Relaxed point defects in In4GeSb2Te (I-42m)

Each is one defect in a periodic cell, named by the atoms that it adds and removes. Nearby atoms may have rearranged, and its site needn't be the most stable one. Unless it was free, the lattice is the bulk crystal's, which may come from another functional.

Te in place of one Sb atom (Ge16In64Sb31Te17, charge +1), relaxed in r2SCAN+rVV10:
128
Lattice="12.8836 12.8836 0 -12.8836 12.8836 0 0 12.8836 12.8977" pbc="T T T"
Te 3.222 3.228 0.001
Te -9.666 9.665 -0.001
Ge -6.439 12.88 0.002
Ge 0.002 12.886 0.004
Te -3.22 16.11 0.002
Te 3.219 16.108 0.001
Ge -0.002 19.32 0.004
Ge 6.435 19.323 0.001
In -1.531 5.051 1.508
In -11.359 14.273 1.508
In -4.978 7.92 1.57
In 1.469 7.941 1.581
In -7.914 11.407 1.572
In -1.478 11.42 1.574
In 4.965 11.415 1.586
In -4.962 14.349 1.577
In 1.469 14.357 1.584
In 7.889 14.359 1.581
In -7.891 17.845 1.584
In -1.47 17.85 1.583
In 4.96 17.857 1.577
In -4.969 20.79 1.587
In 1.477 20.786 1.577
In -1.472 24.261 1.581
Te -0.005 3.227 3.226
Sb 3.228 6.446 3.204
Sb -0.004 9.679 3.221
Sb 6.437 9.661 3.222
Sb -3.216 12.883 3.228
Sb 3.219 12.881 3.224
Sb 9.655 12.87 3.201
Sb -6.425 16.102 3.227
Sb -0.005 16.103 3.226
Sb 6.417 16.101 3.223
Sb -3.215 19.319 3.224
Sb 3.221 19.318 3.229
Sb 9.654 19.332 3.246
Sb -0.003 22.525 3.224
Sb 6.436 22.547 3.229
Sb 3.23 25.759 3.251
In -1.744 8.215 4.864
In -4.688 11.135 4.864
In 1.752 11.138 4.871
In -8.16 14.634 4.87
In -1.747 14.634 4.867
In 4.682 14.626 4.872
In -11.055 17.626 4.943
In -4.684 17.579 4.874
In 1.746 17.571 4.867
In 8.158 17.571 4.866
In -8.186 21.076 4.878
In -1.753 21.065 4.872
In 4.687 21.071 4.863
In -4.699 24.01 4.88
In 1.741 23.993 4.869
In -1.831 27.457 4.938
Te -0.006 6.45 6.444
Ge 3.221 9.663 6.447
Te -0.001 12.889 6.444
Te 6.438 12.891 6.446
Ge -3.217 16.1 6.445
Ge 3.217 16.101 6.445
Te -6.441 19.326 6.449
Te 0.001 19.328 6.445
Ge -3.22 22.537 6.449
Ge 9.65 16.147 6.471
Te 6.438 19.332 6.451
Ge 3.223 22.538 6.452
Ge 9.66 22.548 6.45
Te 0.003 25.77 6.452
Te 6.444 25.766 6.454
Ge 3.235 28.937 6.479
In -1.743 11.136 8.022
In -4.689 14.638 8.025
In 1.751 14.625 8.019
In -8.191 17.581 8.036
In -1.753 17.581 8.019
In 4.688 17.569 8.025
In -11.124 21.08 8.037
In -4.698 21.076 8.032
In 1.743 21.07 8.025
In 8.191 21.076 8.029
In -8.189 24.012 8.031
In -1.763 24.008 8.04
In 4.692 24.011 8.031
In -4.693 27.509 8.031
In 1.736 27.506 8.066
In -1.737 30.467 8.058
Sb 3.215 12.883 9.669
Sb 0.001 16.101 9.652
Sb 6.447 16.106 9.67
Sb -3.225 19.322 9.67
Sb 3.222 19.329 9.669
Sb 9.653 19.328 9.68
Sb -6.44 22.543 9.675
Sb 0.007 22.542 9.677
Sb 6.444 22.54 9.675
Sb 12.88 22.544 9.675
Sb -3.226 25.767 9.679
Sb 3.224 25.756 9.684
Sb 9.651 25.757 9.665
Sb 0 28.988 9.698
Sb 6.442 28.979 9.673
Sb 3.216 32.205 9.678
In -1.48 14.363 11.284
In 1.48 17.838 11.286
In -4.979 17.865 11.31
In -7.912 20.798 11.314
In -1.478 20.794 11.311
In 4.973 20.793 11.318
In -11.406 24.293 11.313
In -4.974 24.291 11.316
In 1.465 24.298 11.324
In 7.909 24.294 11.317
In -7.905 27.226 11.308
In -1.479 27.233 11.328
In 4.967 27.242 11.325
In -4.968 30.73 11.323
In 1.476 30.742 11.328
In -1.468 33.674 11.32
Ge 0.045 19.335 12.871
Te 9.656 22.546 12.892
Te -3.218 22.551 12.896
Te 3.224 22.552 12.894
Ge 12.837 25.749 12.872
Ge 6.436 25.759 12.896
Te 9.659 28.984 12.895
Ge -6.437 32.208 12.896

Sb in place of one Ge atom (Ge15In64Sb33Te16, charge +1), relaxed in r2SCAN+rVV10:
128
Lattice="12.8836 12.8836 0 -12.8836 12.8836 0 0 12.8836 12.8977" pbc="T T T"
Ge -0.001 6.462 -0.001
Te -3.219 9.669 0
Te 3.219 16.108 0
Te 9.64 16.132 0.008
Ge 6.441 19.323 0.002
Te 3.242 22.531 0.014
In -1.474 5 1.573
In -4.968 7.915 1.571
In 1.474 7.921 1.583
In -7.884 11.411 1.574
In -1.471 11.413 1.576
In 4.956 11.407 1.586
In -4.961 14.355 1.585
In 1.469 14.351 1.576
In 7.882 14.351 1.569
In -1.479 17.838 1.586
In -7.9 17.868 1.597
In 4.968 17.85 1.573
In -4.985 20.781 1.594
In 1.469 20.761 1.57
In -11.295 14.471 1.705
In -1.587 24.173 1.695
Sb 3.221 6.444 3.226
Sb -0.006 9.665 3.219
Sb 6.433 9.662 3.223
Sb -3.215 12.877 3.223
Sb 3.217 12.881 3.224
Sb -6.441 16.101 3.224
Sb -0.003 16.095 3.221
Sb 6.436 16.106 3.224
Sb -3.217 19.317 3.225
Sb 3.227 19.317 3.226
Sb 9.655 19.327 3.226
Sb 6.44 22.534 3.225
Sb 9.629 12.905 3.25
Sb 12.854 16.143 3.256
Sb 0.024 22.505 3.255
Sb 3.26 25.736 3.259
In -1.745 8.192 4.858
In -4.693 11.135 4.859
In 1.75 11.128 4.86
In -8.176 14.647 4.886
In -1.754 14.634 4.86
In 4.692 14.625 4.859
In -11.123 17.593 4.888
In -4.698 17.578 4.868
In 1.742 17.57 4.861
In 8.188 17.573 4.868
In -8.188 21.071 4.869
In -1.764 21.058 4.886
In 4.692 21.07 4.868
In -4.709 24.003 4.884
In 1.747 24.014 4.902
In -1.75 27.513 4.897
Ge 3.22 9.659 6.44
Te -0.004 12.886 6.432
Te 6.442 12.891 6.446
Ge -3.223 16.102 6.437
Ge 3.23 16.107 6.431
Te -6.442 19.331 6.447
Te 0.003 19.329 6.447
Te 6.441 19.329 6.446
Te 12.872 19.331 6.448
Ge 9.65 22.531 6.431
Te 6.438 25.762 6.445
Ge 9.651 16.104 6.456
Ge -3.223 22.543 6.456
Ge 3.227 22.529 6.459
Te -0.001 25.771 6.458
Ge 3.22 28.987 6.457
In -1.754 11.13 7.991
In -4.714 14.646 8.007
In 1.746 14.632 7.992
In -8.19 17.58 8.027
In -1.765 17.591 8.009
In 4.692 17.574 8.023
In -11.125 21.059 8.011
In -4.698 21.071 8.028
In 1.741 21.073 8.036
In 8.188 21.071 8.025
In -8.176 24.005 8.01
In -1.752 24.014 8.035
In 4.684 24.02 8.032
In -4.693 27.508 8.034
In 1.749 27.517 8.034
In -1.747 30.45 8.031
Sb 3.252 12.911 9.642
Sb 0.027 16.139 9.642
Sb 12.854 22.507 9.641
Sb 9.616 25.737 9.637
Sb 6.447 16.107 9.669
Sb -3.223 19.329 9.672
Sb 3.223 19.324 9.669
Sb 9.651 19.314 9.666
Sb -6.437 22.545 9.674
Sb 0.003 22.547 9.676
Sb 6.434 22.534 9.667
Sb -3.221 25.766 9.675
Sb 3.209 25.763 9.673
Sb -0.001 28.979 9.675
Sb 6.437 28.985 9.673
Sb 3.214 32.204 9.673
In -1.594 14.469 11.189
In -11.298 24.177 11.193
In -4.986 17.869 11.3
In 1.47 17.882 11.323
In -7.902 20.782 11.302
In -1.476 20.804 11.312
In 4.964 20.795 11.323
In -4.959 24.289 11.311
In 1.467 24.296 11.32
In 7.874 24.295 11.32
In -7.883 27.237 11.324
In -1.471 27.234 11.319
In 4.955 27.241 11.309
In -4.97 30.733 11.323
In 1.475 30.723 11.31
In -1.473 33.642 11.321
Sb 0.001 12.888 12.894
Te 3.239 16.131 12.884
Ge 6.441 19.322 12.893
Te 9.638 22.53 12.877
Te 3.218 22.552 12.894
Ge -6.417 25.761 12.896
Ge -0.001 25.765 12.896
Ge 6.41 25.764 12.895
Te -3.221 28.99 12.894
Ge -0.002 32.174 12.896

Sb in place of one Te atom (Ge16In64Sb33Te15, charge -1), relaxed in r2SCAN+rVV10:
128
Lattice="12.8836 12.8836 0 -12.8836 12.8836 0 0 12.8836 12.8977" pbc="T T T"
Te -3.221 3.228 0.005
Ge -0.003 6.44 -0.001
Ge 6.441 6.441 -0.001
Te -9.661 9.666 0.001
Te 9.662 9.669 0.001
Ge -6.443 12.879 0
Ge 6.443 12.882 0
Te -3.222 16.111 0
Ge 0.004 19.324 0
Ge -0.003 25.764 0.028
In -1.458 4.966 1.586
In -4.97 7.917 1.578
In 1.478 7.905 1.578
In -7.921 11.426 1.584
In -1.464 11.418 1.566
In 4.976 11.405 1.578
In 1.466 14.346 1.566
In 7.919 14.339 1.586
In -11.41 14.359 1.606
In -4.977 14.358 1.578
In -7.914 17.855 1.583
In -1.478 17.862 1.578
In 4.97 17.852 1.581
In -4.972 20.796 1.583
In 1.458 20.803 1.585
In -1.479 24.292 1.61
Sb -3.218 6.44 3.219
Sb -6.451 9.663 3.218
Sb -0.003 9.66 3.218
Sb -3.22 12.879 3.22
Sb 3.226 12.882 3.222
Sb -6.455 16.097 3.23
Sb -0.002 16.104 3.216
Sb 6.446 16.104 3.223
Sb 12.859 16.095 3.235
Sb -9.665 19.316 3.233
Sb -3.216 19.331 3.234
Sb 3.225 19.329 3.221
Sb -6.437 22.55 3.233
Sb 0.015 22.552 3.237
Sb 3.214 25.744 3.234
Sb -3.21 25.788 3.24
In -1.747 8.187 4.869
In -4.698 11.132 4.869
In 1.754 11.128 4.865
In -8.224 14.633 4.867
In -1.754 14.638 4.864
In 4.698 14.633 4.87
In -11.13 17.542 4.87
In -4.698 17.575 4.862
In 1.748 17.579 4.868
In 8.201 17.571 4.874
In -8.187 21.071 4.863
In -1.754 21.104 4.87
In 4.686 21.084 4.874
In -4.663 24.014 4.871
In 1.672 24.091 4.93
In -1.675 27.445 4.933
Te 0 12.889 6.447
Ge -3.226 16.105 6.448
Ge 3.224 16.107 6.447
Te -12.882 19.321 6.448
Te -6.441 19.329 6.449
Te -0.001 19.339 6.446
Te 6.44 19.331 6.44
Ge -9.657 22.542 6.449
Ge 9.66 22.541 6.448
Ge 3.198 22.563 6.411
Te -6.43 25.775 6.45
Te 6.428 25.769 6.443
Ge -3.199 28.97 6.415
Ge -3.2 22.565 6.481
Sb -0.002 25.763 6.452
Ge 3.202 28.962 6.481
In -1.753 11.129 8.033
In -4.702 14.63 8.024
In 1.753 14.637 8.032
In -8.198 17.567 8.019
In -1.75 17.58 8.027
In 4.695 17.58 8.032
In -11.133 21.069 8.027
In -4.687 21.081 8.017
In 1.75 21.104 8.026
In 8.186 21.071 8.032
In -8.186 24.02 8.028
In 4.66 24.01 8.025
In -1.68 24.092 7.97
In 1.675 27.442 7.969
In -4.662 27.524 8.027
In -1.752 30.431 8.03
Sb 0.001 16.103 9.679
Sb -3.225 19.331 9.675
Sb 3.211 19.333 9.664
Sb 9.662 19.32 9.667
Sb -6.433 22.545 9.674
Sb 6.436 22.548 9.665
Sb -0.021 22.552 9.66
Sb -3.221 25.746 9.664
Sb -9.666 25.765 9.681
Sb 3.209 25.785 9.661
Sb 9.655 25.768 9.677
Sb -6.434 28.985 9.666
Sb 0.023 28.977 9.665
Sb 6.438 28.985 9.678
Sb 3.22 32.202 9.675
Sb 0.005 35.424 9.678
In -1.466 14.346 11.329
In -4.968 17.853 11.314
In 1.476 17.861 11.318
In -7.913 20.798 11.313
In -1.458 20.801 11.311
In 4.97 20.794 11.313
In -11.421 24.302 11.331
In -4.967 24.31 11.312
In 1.476 24.29 11.287
In 7.906 24.289 11.318
In -7.907 27.244 11.318
In -1.478 27.24 11.291
In 4.966 27.22 11.312
In -4.972 30.739 11.314
In 1.459 30.733 11.311
In -1.477 33.673 11.32
Te 3.22 16.111 12.896
Ge -6.441 19.323 12.896
Te -3.221 22.552 12.889
Te 3.22 22.551 12.893
Ge 0.002 25.763 12.868
Te 3.223 28.993 12.889

Ge in place of one Sb atom (Ge17In64Sb31Te16, charge -1), relaxed in r2SCAN+rVV10:
128
Lattice="12.8836 12.8836 0 -12.8836 12.8836 0 0 12.8836 12.8977" pbc="T T T"
Te -3.206 3.234 0.017
Te 3.212 3.222 0.012
Ge -0.032 6.405 0.048
Ge 6.441 6.443 -0.001
Te 3.221 9.673 0.001
Te 9.667 9.676 0.002
Ge -12.845 12.92 0.043
Ge 6.453 12.889 0.001
In -4.962 7.898 1.583
In 1.478 7.889 1.578
In -7.929 11.429 1.583
In -1.467 11.407 1.581
In 4.979 11.414 1.574
In 7.941 14.348 1.58
In -4.977 14.358 1.577
In 1.474 14.35 1.577
In -7.933 17.866 1.572
In -1.472 17.861 1.576
In 4.979 17.853 1.581
In -4.973 20.805 1.575
In 1.464 20.806 1.583
In -1.479 24.336 1.583
In -1.365 4.852 1.696
In -11.521 14.48 1.692
Sb -3.191 6.417 3.197
Sb -0.005 9.645 3.224
Sb -6.447 9.666 3.211
Sb -9.696 12.905 3.192
Sb -3.221 12.881 3.221
Sb 3.227 12.879 3.228
Sb -6.461 16.106 3.218
Sb -0.002 16.106 3.222
Sb 6.458 16.107 3.221
Ge 12.874 16.098 3.211
Sb -9.686 19.288 3.244
Sb -3.22 19.33 3.224
Sb 3.226 19.33 3.22
Sb -6.448 22.546 3.234
Sb -0.004 22.569 3.222
Sb -3.195 25.798 3.257
In -11.263 17.458 4.737
In -1.628 27.634 4.749
In -1.76 8.166 4.867
In -4.696 11.129 4.87
In 1.745 11.124 4.865
In -8.221 14.626 4.859
In -1.754 14.635 4.869
In 4.701 14.641 4.862
In -4.697 17.57 4.862
In 1.755 17.577 4.868
In 8.219 17.584 4.869
In -8.209 21.056 4.854
In -1.745 21.087 4.863
In 4.693 21.084 4.87
In -4.68 24.028 4.861
In 1.755 24.042 4.869
Te 0.004 6.43 6.424
Ge -3.218 9.655 6.443
Te -6.444 12.893 6.44
Te 6.441 12.887 6.45
Ge -9.703 16.137 6.39
Te -6.44 19.333 6.446
Te 0 19.334 6.449
Te 6.439 19.335 6.444
Ge -9.667 22.532 6.445
Ge -3.218 22.55 6.449
Ge 3.216 22.554 6.444
Te -0.012 25.788 6.426
Ge -3.18 28.959 6.401
Te 0.001 12.89 6.45
Ge -3.224 16.106 6.452
Ge 3.226 16.103 6.45
In -1.758 11.131 8.032
In -4.696 14.63 8.031
In 1.747 14.642 8.038
In -8.214 17.562 7.996
In -1.748 17.572 8.038
In 4.695 17.581 8.033
In -11.156 21.061 8.012
In -4.685 21.073 8.029
In 1.756 21.081 8.034
In 8.191 21.076 8.027
In -8.201 24.014 8.024
In -1.732 24.028 8.016
In 4.692 24.022 8.027
In -4.669 27.531 8
In 1.759 27.519 7.99
In -1.757 30.462 7.998
Sb 0.007 28.989 9.647
Sb -3.216 12.892 9.678
Sb 3.218 12.884 9.677
Sb -6.45 16.11 9.662
Sb 0.004 16.107 9.695
Sb -9.671 19.322 9.657
Sb -3.226 19.324 9.682
Sb 3.212 19.322 9.681
Sb 9.667 19.327 9.667
Sb -6.441 22.544 9.67
Sb -0.005 22.538 9.68
Sb 6.445 22.55 9.672
Sb -12.873 22.555 9.676
Sb -3.221 25.77 9.661
Sb 3.212 25.775 9.665
Sb -6.428 28.982 9.663
In -1.467 14.348 11.348
In -4.961 17.833 11.325
In -7.917 20.785 11.309
In -1.46 20.775 11.34
In 4.969 20.799 11.316
In -11.422 24.315 11.337
In -4.969 24.304 11.311
In 1.476 24.295 11.31
In 7.918 24.3 11.316
In -1.462 27.241 11.302
In 4.976 27.231 11.31
In -7.921 27.254 11.322
In -4.972 30.748 11.309
In 1.466 30.737 11.306
In -1.473 33.689 11.314
In 1.469 17.865 11.351
Ge -6.437 19.319 12.888
Te -9.66 22.55 12.891
Te -3.225 22.553 12.893
Ge -6.447 25.768 12.892
Ge 0 25.763 12.891
Te -3.219 28.995 12.888
Te 3.222 28.995 12.892
Ge 0.002 32.213 12.892
